Relaxed point defects in RbMgSb (P63/mmc)

Each is one defect in a periodic cell, named by the atoms that it adds and removes. Nearby atoms may have rearranged, and its site needn't be the most stable one. Unless it was free, the lattice is the bulk crystal's, which may come from another functional.

Mg in place of one Sb atom (Mg17Rb16Sb15, charge +3), relaxed in r2SCAN:
48
Lattice="-4.8345 -8.3736 0 -9.669 0 0 0 0 -22.3673" pbc="T T T"
Mg -4.652 -5.491 -19.958
Sb -9.676 -5.454 -19.86
Sb -2.296 -1.475 -19.785
Mg -11.707 -7.27 -19.646
Mg -7.634 -7.198 -19.58
Mg -4.893 -2.324 -19.608
Mg -9.529 -2.733 -19.447
Sb -7.259 -1.396 -18.719
Rb -12.033 -4.157 -16.485
Rb -7.294 -4.246 -16.392
Rb -0.078 -0.007 -16.395
Rb -9.638 -8.348 -16.329
Sb -12.115 -6.975 -13.889
Sb -9.695 -2.799 -13.865
Sb -4.852 -2.804 -13.892
Sb -7.273 -6.983 -13.807
Mg -7.272 -1.4 -13.816
Mg -9.702 -5.583 -13.733
Mg -4.846 -5.582 -13.733
Mg -2.439 -1.415 -13.736
Rb -12.066 -4.172 -11.09
Rb -7.281 -4.18 -11.101
Rb -9.68 -0.027 -11.101
Rb -4.835 0.001 -11.102
Mg -12.083 -6.977 -8.495
Sb -4.822 -5.579 -8.479
Mg -4.829 -2.791 -8.494
Sb -7.237 -1.392 -8.463
Mg -7.252 -6.98 -8.359
Sb -9.659 -5.582 -8.342
Mg -9.67 -2.793 -8.327
Sb -2.407 -1.394 -8.336
Rb -14.451 -8.324 -5.733
Rb -7.184 -4.164 -5.732
Rb -2.5 -4.236 -5.725
Rb -4.894 -0.036 -5.73
Sb -9.691 -2.801 -3.173
Sb -7.274 -6.988 -3.113
Mg -9.703 -5.597 -3.132
Mg -2.447 -1.413 -3.142
Mg -7.272 -1.403 -2.971
Mg -4.865 -5.597 -2.914
Sb -12.12 -6.988 -2.67
Sb -4.861 -2.807 -2.688
Rb -9.516 -8.294 -0.446
Rb -7.436 -4.202 -0.409
Rb -11.893 -4.066 -0.38
Rb -0.109 -0.168 -0.401

Mg in place of one Sb atom (Mg17Rb16Sb15, charge -3), relaxed in r2SCAN:
48
Lattice="-4.8345 -8.3736 0 -9.669 0 0 0 0 -22.3673" pbc="T T T"
Rb -4.855 -0.022 -22.365
Rb -7.566 -4.06 -22.305
Rb -9.709 -0.337 -22.311
Mg -4.798 -5.567 -20.863
Mg -12.095 -6.864 -19.832
Mg -4.743 -2.864 -19.842
Mg -7.175 -6.924 -19.676
Sb -7.204 -1.375 -19.658
Mg -9.624 -2.776 -19.256
Sb -9.611 -5.58 -18.868
Sb -2.38 -1.35 -18.933
Rb -14.363 -8.222 -16.855
Rb -2.656 -4.309 -16.87
Rb -5.011 -0.123 -16.876
Rb -7.043 -4.109 -16.845
Mg -9.685 -5.588 -14.255
Mg -2.431 -1.395 -14.187
Sb -9.695 -2.8 -13.997
Mg -7.289 -1.404 -13.967
Sb -7.268 -6.979 -13.95
Mg -4.863 -5.593 -13.93
Sb -12.106 -6.979 -13.846
Sb -4.855 -2.792 -13.84
Rb -9.628 -8.337 -11.24
Rb -12.018 -4.154 -11.23
Rb -7.319 -4.205 -11.232
Rb -0.04 -0.042 -11.223
Sb -4.813 -5.574 -8.536
Sb -7.231 -1.39 -8.529
Mg -12.065 -6.973 -8.385
Mg -7.229 -6.969 -8.399
Sb -9.643 -5.57 -8.369
Mg -4.814 -2.781 -8.386
Sb -2.388 -1.386 -8.374
Mg -9.638 -2.778 -8.334
Rb -4.854 -0.012 -5.576
Rb -4.869 -8.251 -5.468
Rb -7.157 -4.287 -5.465
Rb -2.5 -4.239 -5.508
Sb -9.68 -2.801 -2.975
Sb -12.159 -6.955 -2.945
Mg -9.709 -5.65 -2.887
Sb -4.847 -2.859 -2.945
Mg -7.221 -1.378 -2.852
Mg -2.49 -1.397 -2.9
Sb -7.279 -6.996 -2.835
Mg -4.865 -5.597 -1.883
Rb -11.776 -4 -0.022

Mg in place of one Sb atom (Mg17Rb16Sb15, charge +2, atomic moments summing to 0.2 μB), relaxed in r2SCAN:
48
Lattice="-4.8345 -8.3736 0 -9.669 0 0 0 0 -22.3673" pbc="T T T"
Mg -4.605 -5.465 -19.905
Sb -9.676 -5.467 -19.815
Sb -2.312 -1.472 -19.745
Mg -11.791 -7.226 -19.643
Mg -7.618 -7.189 -19.603
Mg -4.909 -2.421 -19.611
Mg -9.537 -2.735 -19.474
Sb -7.258 -1.391 -18.806
Rb -12.037 -4.16 -16.51
Rb -9.649 -8.356 -16.39
Rb -7.296 -4.228 -16.433
Rb -0.062 -0.017 -16.435
Sb -12.114 -6.978 -13.912
Sb -9.698 -2.802 -13.873
Sb -4.852 -2.805 -13.91
Sb -7.274 -6.984 -13.828
Mg -7.272 -1.402 -13.824
Mg -9.704 -5.588 -13.747
Mg -4.848 -5.584 -13.742
Mg -2.444 -1.414 -13.75
Rb -12.072 -4.175 -11.063
Rb -7.278 -4.181 -11.072
Rb -9.679 -0.024 -11.072
Rb -4.839 -0.001 -11.073
Mg -12.074 -6.973 -8.453
Sb -4.823 -5.58 -8.48
Mg -4.821 -2.787 -8.451
Sb -7.239 -1.393 -8.452
Mg -7.244 -6.975 -8.396
Mg -9.66 -2.789 -8.364
Sb -9.66 -5.581 -8.343
Sb -2.407 -1.393 -8.341
Rb -14.464 -8.331 -5.751
Rb -7.197 -4.172 -5.75
Rb -2.488 -4.23 -5.751
Rb -4.884 -0.028 -5.756
Sb -7.269 -6.985 -3.057
Mg -9.702 -5.597 -3.111
Sb -9.686 -2.798 -3.113
Mg -2.447 -1.412 -3.119
Mg -7.266 -1.4 -2.98
Mg -4.855 -5.591 -2.924
Sb -12.114 -6.986 -2.696
Sb -4.858 -2.803 -2.708
Rb -9.55 -8.311 -0.406
Rb -7.406 -4.19 -0.369
Rb -11.907 -4.077 -0.355
Rb -9.751 -0.148 -0.361

Mg in place of one Sb atom (Mg17Rb16Sb15, charge -2, atomic moments summing to 0.3 μB), relaxed in r2SCAN:
48
Lattice="-4.8345 -8.3736 0 -9.669 0 0 0 0 -22.3673" pbc="T T T"
Rb -7.575 -4.088 -22.363
Rb -4.863 -0.019 -22.362
Mg -4.766 -5.581 -20.875
Mg -12.138 -6.932 -19.821
Mg -4.859 -2.895 -19.805
Sb -7.227 -1.391 -19.679
Mg -7.191 -6.915 -19.605
Mg -9.625 -2.782 -19.372
Sb -2.406 -1.384 -19.235
Sb -9.642 -5.579 -19.14
Rb -14.412 -8.301 -16.857
Rb -4.956 -0.097 -16.884
Rb -2.548 -4.246 -16.839
Rb -7.148 -4.127 -16.814
Mg -9.693 -5.597 -14.096
Mg -2.444 -1.4 -14.071
Sb -7.275 -6.987 -14
Sb -9.695 -2.798 -14.037
Mg -4.862 -5.594 -13.94
Mg -7.281 -1.402 -13.945
Sb -12.111 -6.984 -13.848
Sb -4.859 -2.798 -13.841
Rb -9.629 -8.343 -11.19
Rb -12.028 -4.157 -11.184
Rb -7.303 -4.211 -11.201
Rb -0.04 -0.033 -11.196
Sb -4.808 -5.574 -8.551
Sb -7.222 -1.386 -8.546
Mg -12.059 -6.969 -8.386
Mg -7.222 -6.969 -8.366
Mg -4.809 -2.781 -8.393
Sb -9.636 -5.57 -8.31
Mg -9.629 -2.776 -8.3
Sb -2.383 -1.387 -8.316
Rb -4.843 -0.005 -5.568
Rb -4.861 -8.237 -5.459
Rb -7.138 -4.283 -5.454
Rb -2.492 -4.229 -5.504
Sb -9.671 -2.79 -2.954
Sb -12.129 -6.95 -2.935
Mg -9.69 -5.635 -2.868
Sb -4.83 -2.824 -2.928
Mg -2.47 -1.374 -2.872
Mg -7.213 -1.369 -2.843
Sb -7.254 -6.972 -2.749
Mg -4.816 -5.563 -1.937
Rb -11.786 -3.992 -0.02
Rb -9.723 -0.319 0.002

Mg in place of one Rb atom (Mg17Rb15Sb16, charge +1), relaxed in r2SCAN:
48
Lattice="-4.8345 -8.3736 0 -9.669 0 0 0 0 -22.3673" pbc="T T T"
Rb -2.712 -4.417 -22.297
Rb -6.953 -4.054 -22.278
Rb -5.145 -0.204 -22.302
Sb -9.62 -5.597 -20.071
Sb -2.286 -1.363 -20.066
Mg -7.144 -6.905 -19.836
Mg -9.514 -2.8 -19.832
Mg -12.047 -6.991 -19.534
Mg -4.746 -2.776 -19.444
Sb -4.758 -5.548 -19.233
Sb -7.154 -1.399 -19.233
Rb -9.575 -8.259 -16.734
Rb -11.933 -4.173 -16.733
Rb -7.317 -4.248 -16.737
Rb -0.044 -0.044 -16.749
Sb -4.831 -2.786 -14.158
Sb -12.089 -6.976 -14.11
Mg -4.839 -5.58 -14.061
Mg -7.253 -1.397 -14.067
Sb -7.259 -6.979 -13.871
Mg -9.678 -5.584 -13.908
Sb -9.674 -2.792 -13.883
Mg -2.424 -1.398 -13.943
Rb -14.435 -8.356 -11.242
Rb -7.175 -4.155 -11.24
Rb -2.438 -4.205 -11.227
Rb -4.851 -0.042 -11.23
Mg -7.195 -6.994 -8.518
Sb -9.607 -5.594 -8.472
Mg -9.613 -2.804 -8.513
Mg -12.024 -6.992 -8.448
Sb -4.777 -5.6 -8.404
Mg -4.773 -2.805 -8.417
Sb -7.195 -1.414 -8.393
Sb -2.353 -1.407 -8.413
Rb -7.278 -4.25 -5.753
Rb -9.638 -8.372 -5.719
Rb -12.042 -4.218 -5.722
Rb -9.623 -0.014 -5.73
Sb -11.963 -6.937 -3.106
Sb -4.972 -2.898 -3.109
Mg -4.783 -5.72 -2.778
Mg -2.591 -1.526 -2.771
Mg -7.32 -1.325 -2.775
Mg -9.618 -5.588 -2.249
Sb -7.145 -7.15 -2.044
Sb -9.741 -2.66 -2.042
Mg -1.096 -0.671 -0.176
